Relaxed structures from a DFT study of a single Cu adatom on one layer of pseudomorphic Ni on Ru(0001)

They can include metastable forms and reference structures, such as a clean host or a free molecule. Learned potentials proposed many of the starting structures, and made any amorphous part.

A clean slab (Ni16Ru48, net moment 14 μB), relaxed in r2SCAN+rVV10 with the first 32 atoms held:
64
Lattice="10.7864 0 0 5.3932 9.3413 0 0 0 21.9" pbc="T T F"
Ru 0 0 2
Ru 2.697 0 2
Ru 5.393 0 2
Ru 8.09 0 2
Ru 1.348 2.335 2
Ru 4.045 2.335 2
Ru 6.742 2.335 2
Ru 9.438 2.335 2
Ru 2.697 4.671 2
Ru 5.393 4.671 2
Ru 8.09 4.671 2
Ru 10.786 4.671 2
Ru 4.045 7.006 2
Ru 6.742 7.006 2
Ru 9.438 7.006 2
Ru 12.135 7.006 2
Ru 2.697 1.557 4.127
Ru 5.393 1.557 4.127
Ru 8.09 1.557 4.127
Ru 10.786 1.557 4.127
Ru 4.045 3.892 4.127
Ru 6.742 3.892 4.127
Ru 9.438 3.892 4.127
Ru 12.135 3.892 4.127
Ru 5.393 6.228 4.127
Ru 8.09 6.228 4.127
Ru 10.786 6.228 4.127
Ru 13.483 6.228 4.127
Ru 6.742 8.563 4.127
Ru 9.438 8.563 4.127
Ru 12.135 8.563 4.127
Ru 14.831 8.563 4.127
Ru 0 0 6.202
Ru 2.697 0 6.202
Ru 5.393 0 6.202
Ru 8.09 0 6.202
Ru 1.348 2.335 6.202
Ru 4.045 2.335 6.202
Ru 6.742 2.335 6.202
Ru 9.438 2.335 6.202
Ru 2.697 4.671 6.202
Ru 5.393 4.671 6.202
Ru 8.09 4.671 6.202
Ru 10.786 4.671 6.202
Ru 4.045 7.006 6.202
Ru 6.742 7.006 6.202
Ru 9.438 7.006 6.202
Ru 12.135 7.006 6.202
Ni 2.697 1.557 8.214
Ni 5.393 1.557 8.214
Ni 8.09 1.557 8.214
Ni 10.786 1.557 8.214
Ni 4.045 3.892 8.214
Ni 6.742 3.892 8.214
Ni 9.438 3.892 8.214
Ni 12.135 3.892 8.214
Ni 5.393 6.228 8.214
Ni 8.09 6.228 8.214
Ni 10.786 6.228 8.214
Ni 13.483 6.228 8.214
Ni 6.742 8.563 8.214
Ni 9.438 8.563 8.214
Ni 12.135 8.563 8.214
Ni 14.831 8.563 8.214

A clean slab (Ni16Ru48, net moment 4.1 μB), relaxed in PBEsol with the first 32 atoms held:
64
Lattice="10.7644 0 0 5.3822 9.3222 0 0 0 21.8553" pbc="T T F"
Ru 0 0 1.996
Ru 2.691 0 1.996
Ru 5.382 0 1.996
Ru 8.073 0 1.996
Ru 1.345 2.33 1.996
Ru 4.037 2.33 1.996
Ru 6.728 2.33 1.996
Ru 9.419 2.33 1.996
Ru 2.691 4.661 1.996
Ru 5.382 4.661 1.996
Ru 8.073 4.661 1.996
Ru 10.764 4.661 1.996
Ru 4.037 6.992 1.996
Ru 6.728 6.992 1.996
Ru 9.419 6.992 1.996
Ru 12.11 6.992 1.996
Ru 2.691 1.554 4.118
Ru 5.382 1.554 4.118
Ru 8.073 1.554 4.118
Ru 10.764 1.554 4.118
Ru 4.037 3.884 4.118
Ru 6.728 3.884 4.118
Ru 9.419 3.884 4.118
Ru 12.11 3.884 4.118
Ru 5.382 6.215 4.118
Ru 8.073 6.215 4.118
Ru 10.764 6.215 4.118
Ru 13.456 6.215 4.118
Ru 6.728 8.545 4.118
Ru 9.419 8.545 4.118
Ru 12.11 8.545 4.118
Ru 14.801 8.545 4.118
Ru 0 0 6.187
Ru 2.691 0 6.187
Ru 5.382 0 6.187
Ru 8.073 0 6.187
Ru 1.345 2.33 6.187
Ru 4.037 2.33 6.187
Ru 6.728 2.33 6.187
Ru 9.419 2.33 6.187
Ru 2.691 4.661 6.187
Ru 5.382 4.661 6.187
Ru 8.073 4.661 6.187
Ru 10.764 4.661 6.187
Ru 4.037 6.992 6.187
Ru 6.728 6.992 6.187
Ru 9.419 6.992 6.187
Ru 12.11 6.992 6.187
Ni 2.691 1.554 8.157
Ni 5.382 1.554 8.157
Ni 8.073 1.554 8.157
Ni 10.764 1.554 8.157
Ni 4.037 3.884 8.157
Ni 6.728 3.884 8.157
Ni 9.419 3.884 8.157
Ni 12.11 3.884 8.157
Ni 5.382 6.215 8.157
Ni 8.073 6.215 8.157
Ni 10.764 6.215 8.157
Ni 13.456 6.215 8.157
Ni 6.728 8.545 8.157
Ni 9.419 8.545 8.157
Ni 12.11 8.545 8.157
Ni 14.801 8.545 8.157

A clean slab (Ni16Ru48, net moment 7.4 μB), relaxed in RPBE with the first 32 atoms held:
64
Lattice="10.9376 0 0 5.4688 9.4723 0 0 0 22.207" pbc="T T F"
Ru 0 0 2.028
Ru 2.734 0 2.028
Ru 5.469 0 2.028
Ru 8.203 0 2.028
Ru 1.367 2.368 2.028
Ru 4.102 2.368 2.028
Ru 6.836 2.368 2.028
Ru 9.57 2.368 2.028
Ru 2.734 4.736 2.028
Ru 5.469 4.736 2.028
Ru 8.203 4.736 2.028
Ru 10.938 4.736 2.028
Ru 4.102 7.104 2.028
Ru 6.836 7.104 2.028
Ru 9.57 7.104 2.028
Ru 12.305 7.104 2.028
Ru 2.734 1.579 4.184
Ru 5.469 1.579 4.184
Ru 8.203 1.579 4.184
Ru 10.938 1.579 4.184
Ru 4.102 3.947 4.184
Ru 6.836 3.947 4.184
Ru 9.57 3.947 4.184
Ru 12.305 3.947 4.184
Ru 5.469 6.315 4.184
Ru 8.203 6.315 4.184
Ru 10.938 6.315 4.184
Ru 13.672 6.315 4.184
Ru 6.836 8.683 4.184
Ru 9.57 8.683 4.184
Ru 12.305 8.683 4.184
Ru 15.039 8.683 4.184
Ru 0 0 6.281
Ru 2.734 0 6.281
Ru 5.469 0 6.281
Ru 8.203 0 6.281
Ru 1.367 2.368 6.281
Ru 4.102 2.368 6.281
Ru 6.836 2.368 6.281
Ru 9.57 2.368 6.281
Ru 2.734 4.736 6.281
Ru 5.469 4.736 6.281
Ru 8.203 4.736 6.281
Ru 10.938 4.736 6.281
Ru 4.102 7.104 6.281
Ru 6.836 7.104 6.281
Ru 9.57 7.104 6.281
Ru 12.305 7.104 6.281
Ni 2.734 1.579 8.314
Ni 5.469 1.579 8.314
Ni 8.203 1.579 8.314
Ni 10.938 1.579 8.314
Ni 4.102 3.947 8.314
Ni 6.836 3.947 8.314
Ni 9.57 3.947 8.314
Ni 12.305 3.947 8.314
Ni 5.469 6.315 8.314
Ni 8.203 6.315 8.314
Ni 10.938 6.315 8.314
Ni 13.672 6.315 8.314
Ni 6.836 8.683 8.314
Ni 9.57 8.683 8.314
Ni 12.305 8.683 8.314
Ni 15.039 8.683 8.314
